Relaxed surfaces of BaV3O8 (P21/m)

Miller indices refer to the conventional cell with roughly a = 7.4 Å, b = 5.5 Å, c = 8.2 Å, beta = 107.1°. A slab's termination, or an adsorbate's site, needn't be the most stable one. Unless it was free, the lattice is the bulk crystal's, which may come from another functional.

A (10-1) slab with H2O added as an adsorbate (Ba8H2O65V24), relaxed in r2SCAN+U with the first 26 atoms held:
99
Lattice="5.5423 0 0 0 18.6256 0 0 0 30.2991" pbc="T T F"
O 4.213 1.026 5.967
O 4.094 10.337 5.966
V 4.194 1.43 7.489
V 4.115 10.742 7.489
O 4.148 3.213 7.883
O 4.161 12.525 7.881
O 0.015 0.513 8.4
O 2.848 0.46 8.378
O 2.751 9.826 8.4
O 5.46 9.772 8.378
V 1.443 0.714 9.355
V 4.165 4.158 9.373
V 1.323 10.026 9.355
V 4.144 13.471 9.371
O 5.443 5.205 9.512
O 2.866 14.518 9.51
O 2.842 5.136 9.596
O 5.466 14.449 9.593
Ba 4.096 7.571 9.816
Ba 4.212 16.883 9.815
O 1.486 2.155 10.096
O 1.28 11.468 10.095
O 1.349 8.61 10.504
O 1.418 17.922 10.503
O 4.28 3.021 10.729
O 4.029 12.335 10.727
O 4.187 0.313 11.434
O 4.123 9.627 11.433
Ba 1.342 4.324 11.79
Ba 1.425 13.627 11.786
V 4.177 1.829 12.051
V 4.132 11.142 12.052
O 5.493 6.951 12.223
V 1.331 7.982 12.185
O 2.817 16.264 12.219
V 1.436 17.294 12.182
O 2.695 6.934 12.256
O 0.071 16.247 12.252
O 4.204 14.054 12.842
O 4.107 4.744 12.852
O 0.01 2.086 13.033
O 2.752 2.098 12.953
O 0.015 11.411 12.953
O 2.757 11.4 13.032
O 1.335 9.076 13.397
O 1.433 18.388 13.396
V 4.117 6.252 13.482
V 4.193 15.56 13.471
V 1.422 1.692 14.322
V 1.345 11.01 14.33
O 4.105 8.188 14.396
O 4.204 17.495 14.399
O 5.528 5.861 14.775
O 2.782 15.173 14.764
O 5.523 15.162 14.844
O 2.785 5.849 14.851
O 1.432 3.197 14.959
O 1.336 12.518 14.957
O 2.844 1.007 15.544
O 5.462 10.328 15.541
O 0.045 0.99 15.577
V 4.102 9.28 15.612
O 2.726 10.31 15.575
V 4.208 18.584 15.614
V 1.406 15.436 15.741
V 1.362 6.114 15.758
Ba 4.198 3.611 15.983
Ba 4.112 12.932 16.008
O 1.354 7.624 16.38
O 1.415 16.956 16.351
O 1.259 4.918 17.089
O 1.509 14.26 17.076
O 4.122 8.63 17.288
O 4.19 17.957 17.297
O 4.052 5.76 17.642
O 4.259 15.103 17.711
Ba 1.443 0.367 17.978
Ba 1.323 9.693 18.07
O 2.695 2.802 18.208
O 0.071 12.147 18.202
O 0.097 2.73 18.293
O 2.676 12.079 18.285
V 1.373 3.777 18.435
V 4.096 7.193 18.394
V 1.395 13.118 18.426
V 4.216 16.545 18.449
O 2.694 7.414 19.374
O 5.522 7.36 19.351
O 2.788 16.747 19.405
O 0.08 16.8 19.426
O 1.39 4.707 19.948
O 1.378 14.049 19.934
V 1.344 6.495 20.288
V 1.425 15.831 20.317
O 1.286 9.824 20.832
H 1.309 9.012 21.368
H 1.346 10.556 21.451
O 1.323 7.058 21.783
O 1.444 16.234 21.843

A (10-1) slab with H2O added as an adsorbate (Ba8H2O65V24), relaxed in r2SCAN+U with the first 26 atoms held:
99
Lattice="5.5423 0 0 0 18.6256 0 0 0 30.2991" pbc="T T F"
O 4.213 1.026 5.967
O 4.094 10.337 5.966
V 4.194 1.43 7.489
V 4.115 10.742 7.489
O 4.148 3.213 7.883
O 4.161 12.525 7.881
O 0.015 0.513 8.4
O 2.848 0.46 8.378
O 2.751 9.826 8.4
O 5.46 9.772 8.378
V 1.443 0.714 9.355
V 4.165 4.158 9.373
V 1.323 10.026 9.355
V 4.144 13.471 9.371
O 5.443 5.205 9.512
O 2.866 14.518 9.51
O 2.842 5.136 9.596
O 5.466 14.449 9.593
Ba 4.096 7.571 9.816
Ba 4.212 16.883 9.815
O 1.486 2.155 10.096
O 1.28 11.468 10.095
O 1.349 8.61 10.504
O 1.418 17.922 10.503
O 4.28 3.021 10.729
O 4.029 12.335 10.727
O 4.186 0.315 11.437
O 4.121 9.627 11.434
Ba 1.342 4.325 11.79
Ba 1.425 13.626 11.786
V 4.177 1.831 12.053
V 4.131 11.143 12.053
O 5.497 6.95 12.227
V 1.334 7.981 12.185
O 2.818 16.263 12.217
V 1.437 17.292 12.181
O 2.699 6.934 12.252
O 0.072 16.245 12.252
O 4.113 4.742 12.844
O 4.205 14.051 12.836
O 0.009 2.088 13.036
O 2.753 2.101 12.957
O 0.014 11.41 12.954
O 2.757 11.4 13.034
O 1.337 9.075 13.396
O 1.433 18.387 13.393
V 4.116 6.247 13.481
V 4.192 15.555 13.47
V 1.421 1.686 14.323
V 1.345 11.004 14.33
O 4.102 8.175 14.403
O 4.204 17.485 14.398
O 2.771 5.832 14.835
O 5.52 5.85 14.78
O 2.779 15.164 14.759
O 5.521 15.152 14.843
O 1.43 3.186 14.97
O 1.334 12.511 14.962
O 2.844 0.996 15.541
O 5.461 10.319 15.539
O 0.044 0.979 15.575
V 4.1 9.272 15.614
O 2.725 10.303 15.574
V 4.207 18.573 15.614
V 1.405 15.427 15.738
V 1.359 6.104 15.756
Ba 4.198 3.595 15.974
Ba 4.11 12.925 16.006
O 1.415 16.949 16.344
O 1.358 7.618 16.37
O 1.255 4.917 17.096
O 1.512 14.256 17.077
O 4.121 8.632 17.293
O 4.189 17.946 17.295
O 4.038 5.757 17.604
O 4.261 15.093 17.71
Ba 1.443 0.357 17.975
Ba 1.323 9.684 18.067
O 2.696 2.79 18.199
O 0.071 12.139 18.198
O 0.097 2.717 18.288
O 2.675 12.071 18.282
V 1.374 3.764 18.431
V 4.093 7.176 18.379
V 1.395 13.11 18.424
V 4.217 16.534 18.448
O 5.527 7.318 19.325
O 2.697 7.388 19.37
O 2.789 16.734 19.404
O 0.081 16.791 19.424
O 1.377 14.039 19.934
O 1.395 4.684 19.951
V 1.345 6.473 20.281
V 1.425 15.82 20.315
O 1.244 9.808 20.832
H 1.254 8.996 21.368
H 1.225 10.542 21.451
O 1.305 7.058 21.767
O 1.444 16.222 21.841

A (10-1) slab with NH3 added as an adsorbate (Ba8H3NO64V24), relaxed in r2SCAN+U with the first 26 atoms held:
100
Lattice="5.5423 0 0 0 18.6256 0 0 0 30.2991" pbc="T T F"
O 4.213 1.026 5.967
O 4.094 10.337 5.966
V 4.194 1.43 7.489
V 4.115 10.742 7.489
O 4.148 3.213 7.883
O 4.161 12.525 7.881
O 0.015 0.513 8.4
O 2.848 0.46 8.378
O 2.751 9.826 8.4
O 5.46 9.772 8.378
V 1.443 0.714 9.355
V 4.165 4.158 9.373
V 1.323 10.026 9.355
V 4.144 13.471 9.371
O 5.443 5.205 9.512
O 2.866 14.518 9.51
O 2.842 5.136 9.596
O 5.466 14.449 9.593
Ba 4.096 7.571 9.816
Ba 4.212 16.883 9.815
O 1.486 2.155 10.096
O 1.28 11.468 10.095
O 1.349 8.61 10.504
O 1.418 17.922 10.503
O 4.28 3.021 10.729
O 4.029 12.335 10.727
O 4.187 0.312 11.434
O 4.122 9.627 11.433
Ba 1.341 4.314 11.787
Ba 1.425 13.636 11.788
V 4.177 1.828 12.053
V 4.131 11.143 12.051
O 5.491 6.952 12.22
V 1.33 7.981 12.183
O 2.816 16.263 12.223
V 1.436 17.295 12.184
O 2.694 6.934 12.254
O 0.071 16.247 12.255
O 4.106 4.742 12.846
O 4.204 14.055 12.845
O 0.01 2.086 13.032
O 2.752 2.098 12.953
O 0.014 11.41 12.952
O 2.756 11.398 13.031
O 1.334 9.074 13.397
O 1.432 18.388 13.397
V 4.116 6.249 13.473
V 4.193 15.561 13.479
V 1.422 1.695 14.328
V 1.345 11.006 14.322
O 4.105 8.183 14.401
O 4.204 17.495 14.399
O 2.787 5.85 14.848
O 5.529 5.863 14.765
O 2.783 15.166 14.772
O 5.524 15.155 14.849
O 1.432 3.203 14.958
O 1.334 12.51 14.957
O 2.848 1.012 15.539
O 5.466 10.32 15.545
O 0.041 0.995 15.573
V 4.102 9.273 15.616
O 2.722 10.304 15.578
V 4.208 18.588 15.613
V 1.361 6.124 15.744
V 1.407 15.421 15.753
Ba 4.198 3.62 16.002
Ba 4.113 12.93 16.001
O 1.353 7.643 16.356
O 1.416 16.93 16.374
O 1.253 4.945 17.078
O 1.508 14.226 17.083
O 4.12 8.644 17.298
O 4.19 17.946 17.292
O 4.048 5.79 17.712
O 4.26 15.084 17.676
Ba 1.445 0.379 18.039
Ba 1.324 9.684 17.981
O 2.698 2.836 18.198
O 0.072 12.115 18.214
O 0.089 2.765 18.286
O 2.672 12.045 18.297
V 1.371 3.802 18.426
V 4.092 7.232 18.448
V 1.395 13.093 18.437
V 4.216 16.522 18.42
O 5.52 7.43 19.405
O 2.687 7.486 19.427
O 2.793 16.708 19.38
O 0.073 16.763 19.404
O 1.39 4.731 19.935
O 1.379 14.034 19.937
V 1.342 6.515 20.318
V 1.425 15.819 20.303
N 1.506 0.851 20.918
H 0.709 1.386 21.247
H 2.321 1.37 21.227
H 1.503 18.604 21.444
O 1.321 6.919 21.844
O 1.448 16.299 21.817
